Relaxed surfaces of PrAuIn (P-62m)

Miller indices refer to the conventional cell with roughly a = 7.8 Å, c = 4.2 Å. A slab's termination, or an adsorbate's site, needn't be the most stable one. Unless it was free, the lattice is the bulk crystal's, which may come from another functional.

A (11-21) slab (12 Au, 12 In and 12 Pr atoms), relaxed in r2SCAN with the first 18 atoms held:
36
Lattice="8.872 0 0 -1.4163 8.7582 0 0 0 25.5937" pbc="T T F"
In 0.15 0.177 10.646
Au 2.013 2.365 10.648
Pr 5.436 6.385 11.158
In 4.732 2.957 11.366
In 2.163 5.144 11.366
Pr 8.066 3.337 11.826
Pr 2.006 8.496 11.826
Au 6.449 0.628 12.081
Au -0.41 6.467 12.081
In 2.163 2.541 13.513
Au 4.026 4.73 13.514
Pr 7.449 8.75 14.025
In 6.745 5.322 14.232
In 4.177 7.508 14.232
Pr 5.436 2.102 14.692
Pr 1.207 5.702 14.692
Au 3.02 0.073 14.947
Au -0.41 2.993 14.947
In 5.715 6.714 7.845
Au 0.066 0.078 7.892
In 2.809 0.726 8.311
In 0.268 2.889 8.311
Pr 3.494 4.105 8.425
Pr 6.105 1.097 8.905
Pr 0.108 6.202 8.905
Au 6.562 4.218 9.213
Au 3.117 7.151 9.213
Au 6.076 7.137 16.372
In 4.212 4.948 16.51
Pr 2.018 2.371 16.84
In 7.756 1.075 17.291
In -0.177 7.828 17.291
Pr 7.376 4.457 17.458
Pr 3.222 7.993 17.458
Au 5.09 2.299 17.609
Au 1.457 5.391 17.609

A (11-21) slab (24 Au, 24 In and 24 Pr atoms), relaxed in r2SCAN with the first 26 atoms held:
72
Lattice="8.872 0 0 2.8325 17.5164 0 0 0 27.0268" pbc="T T F"
Pr 3.423 0.263 11.826
Pr 9.483 5.421 11.826
Pr 4.839 9.021 11.826
Pr 10.899 14.18 11.826
Au 1.007 2.292 12.081
Au 7.865 8.13 12.081
Au 2.423 11.05 12.081
Au 9.282 16.889 12.081
Au 5.443 4.029 13.514
In 3.58 6.217 13.513
Au 6.859 12.787 13.514
In 4.996 14.975 13.513
Pr 8.865 0.008 14.025
Pr 10.281 8.766 14.025
In 5.593 1.25 14.232
In 8.162 3.437 14.232
In 7.009 10.008 14.232
In 9.578 12.195 14.232
Pr 2.624 3.057 14.692
Pr 6.852 6.656 14.692
Pr 4.04 11.815 14.692
Pr 8.268 15.414 14.692
Au 1.007 5.765 14.947
Au 4.436 8.685 14.947
Au 2.423 14.524 14.947
Au 5.852 17.443 14.947
In 7.074 2.111 7.9
Au 2.83 17.493 7.951
In 3.119 14.705 8.253
In 5.608 16.82 8.325
In 4.08 8.042 8.431
Pr 4.856 4.701 8.471
In 1.652 5.929 8.477
Pr 6.307 13.468 8.502
Pr 1.468 2.561 8.89
Pr 8.894 16.489 8.878
Pr 7.454 7.692 9.03
Pr 2.946 11.427 9.033
Au 4.499 1.646 9.228
Au 7.928 4.572 9.228
Au 5.889 10.411 9.309
Au 9.387 13.389 9.293
In 1.565 8.596 10.354
Au 4.808 15.194 10.689
In 2.983 17.33 10.714
Au 3.395 6.426 10.769
Pr 6.83 2.389 11.241
Pr 8.286 11.13 11.159
In 3.531 3.614 11.345
In 6.126 5.813 11.373
In 5.004 12.419 11.404
In 7.553 14.6 11.374
Au 7.504 1.602 16.351
Au 8.906 10.356 16.376
In 5.67 3.815 16.534
In 7.036 12.514 16.509
Pr 3.448 6.412 16.827
Pr 4.86 15.077 16.836
In 1.36 1.139 17.123
In 10.398 16.352 17.186
In 9.179 7.667 17.287
In 2.652 9.669 17.304
Pr 8.827 4.299 17.538
Pr 6.064 9.499 17.474
Pr 10.189 12.975 17.489
Pr 4.693 0.745 17.568
Au 2.983 3.447 17.576
Au 6.52 6.447 17.607
Au 4.279 12.08 17.61
Au 7.852 15.126 17.579
Au 3.6 16.74 18.994
In 7.79 1.32 19.226

A (20-21) slab (24 Au, 24 In and 24 Pr atoms), relaxed in r2SCAN with the first 34 atoms held:
72
Lattice="11.5019 0 0 -5.2905 14.677 0 0 0 26.1143" pbc="T T F"
Pr 7.77 5.243 11.268
Au 4.659 5.825 11.298
Pr 5.124 12.581 11.268
Au 2.013 13.164 11.298
In 0.232 1.119 11.736
Au 3.106 1.119 11.738
In 5.319 2.952 11.74
Pr 2.019 4.135 11.738
In -2.413 8.457 11.736
Au 0.46 8.458 11.738
In 2.674 10.291 11.74
Pr -0.627 11.474 11.738
Pr 8.386 1.319 12.208
Au -1.092 3.752 12.178
Pr 5.74 8.657 12.208
Au -3.738 11.091 12.178
In 2.674 7.185 13.057
In 0.028 14.524 13.057
Pr -0.627 6.362 13.907
Au 7.764 6.945 13.937
Pr -3.272 13.701 13.907
Au 5.119 14.283 13.937
In 3.338 2.238 14.375
Au 6.211 2.239 14.376
In 8.425 4.072 14.378
Pr 5.124 5.255 14.376
In 0.692 9.577 14.375
Au 3.566 9.577 14.376
In 5.779 11.411 14.378
Pr 2.479 12.593 14.376
Pr -0.011 2.438 14.846
Au 2.013 4.872 14.816
Pr -2.656 9.777 14.846
Au -0.632 12.21 14.816
In 7.966 5.095 7.906
Pr 4.803 4.087 8.733
Pr 2.224 11.455 8.787
In 8.588 0.001 8.934
In 2.274 1.689 8.922
Au 1.709 4.602 8.886
In 5.9 7.279 8.891
In -0.381 9.05 8.911
Au -0.899 11.954 8.887
Pr -1.075 3.009 9.059
Pr -3.699 10.401 9.127
Au 11.345 0.046 9.208
Au 8.744 7.452 9.165
Au 7.412 2.598 9.548
Pr 5.307 0.204 9.614
Pr 2.635 7.531 9.604
Au 4.783 9.919 9.593
In -0.474 6.106 10.23
In -3.112 13.477 10.22
In 8.422 1.003 15.887
In 5.767 8.401 15.896
Pr 5.108 0.131 16.505
Pr 2.473 7.471 16.503
Au -0.693 7.939 16.524
Au 1.953 0.634 16.564
Au 9.348 3.499 16.941
Au 6.753 10.846 16.915
Pr 8.19 6.381 16.976
Pr 5.569 13.699 17.063
In 6.508 3.23 17.185
In 0.139 5.194 17.238
Au 5.06 5.838 17.23
In 3.814 10.544 17.209
In -2.591 12.562 17.18
Au 2.391 13.114 17.226
Pr 0.277 10.753 17.332
Pr 3.033 3.453 17.373
In -0.046 2.205 18.211

A (10-11) slab (18 Au, 18 In and 18 Pr atoms), relaxed in r2SCAN with the first 20 atoms held:
54
Lattice="8.872 0 0 2.0132 14.0129 0 0 0 26.3086" pbc="T T F"
In 7.305 5.75 11.363
In 3.876 12.756 11.363
Pr 4.832 0.58 11.682
Pr 1.403 7.587 11.682
In 8.166 0.739 12.257
In 4.737 7.745 12.257
Au 6.449 3.157 12.557
Au 3.02 10.163 12.557
Au 2.013 0.985 13.154
Pr 0.604 3.865 13.154
Au 7.456 7.992 13.154
Pr 6.046 10.871 13.154
Au 3.02 5.821 13.751
Au 8.462 12.827 13.751
In 3.876 2.981 14.051
In 9.319 9.988 14.051
Pr 6.046 5.517 14.627
Pr 2.617 12.524 14.627
In 9.319 6.735 14.946
In 5.889 13.742 14.946
In 5.591 4.779 8.016
Pr 8.346 6.649 8.319
Pr 5.002 13.808 8.406
In 2.894 6.654 8.632
In 8.358 13.804 8.731
Au 4.669 2.235 9.112
Au 10.079 9.039 9.13
Pr 7.654 2.82 9.547
Au 0.107 0.002 9.556
Au 5.489 7.117 9.597
Pr 4.141 9.907 9.655
Au 1.075 4.88 10.213
Au 6.518 11.886 10.183
In 1.929 2.104 10.346
In 7.344 9.13 10.301
Pr 9.538 11.565 10.97
Pr 4.062 4.556 11.051
Pr 6.813 1.562 15.257
Pr 3.353 8.528 15.335
In 1.174 1.754 15.99
In 6.634 8.744 15.977
Au 8.392 4.134 16.114
Au 4.946 11.092 16.105
Au 3.897 1.998 16.708
Pr 2.534 4.758 16.656
Au 9.414 8.906 16.756
Pr 7.976 11.676 16.754
Au 4.986 6.552 17.162
Au 10.284 13.66 17.196
In 2.322 10.848 17.589
In 5.864 3.76 17.672
Pr 7.899 6.506 17.933
Pr 4.43 13.46 17.95
In 5.647 0.482 18.291

A (10-10) slab (6 Au, 6 In and 6 Pr atoms), relaxed in r2SCAN:
18
Lattice="4.2262 0 0 0 7.8007 0 0 0 27.8685" pbc="T T F"
Pr 0 6.199 7.989
Au 2.113 3.865 8.437
In 2.113 0.95 8.664
Pr 0 3.147 10.505
Au 0 0.046 10.602
In 2.113 5.894 10.608
In 2.113 0.993 12.262
Au 2.113 3.905 12.768
Pr 0 6.203 13.336
Pr 0 2.303 14.533
Au 2.113 0.004 15.101
In 2.113 4.894 15.607
In 2.113 1.994 17.261
Au 0 3.946 17.267
Pr 0 7.047 17.364
In 2.113 4.851 19.205
Au 2.113 7.765 19.432
Pr 0 2.299 19.88
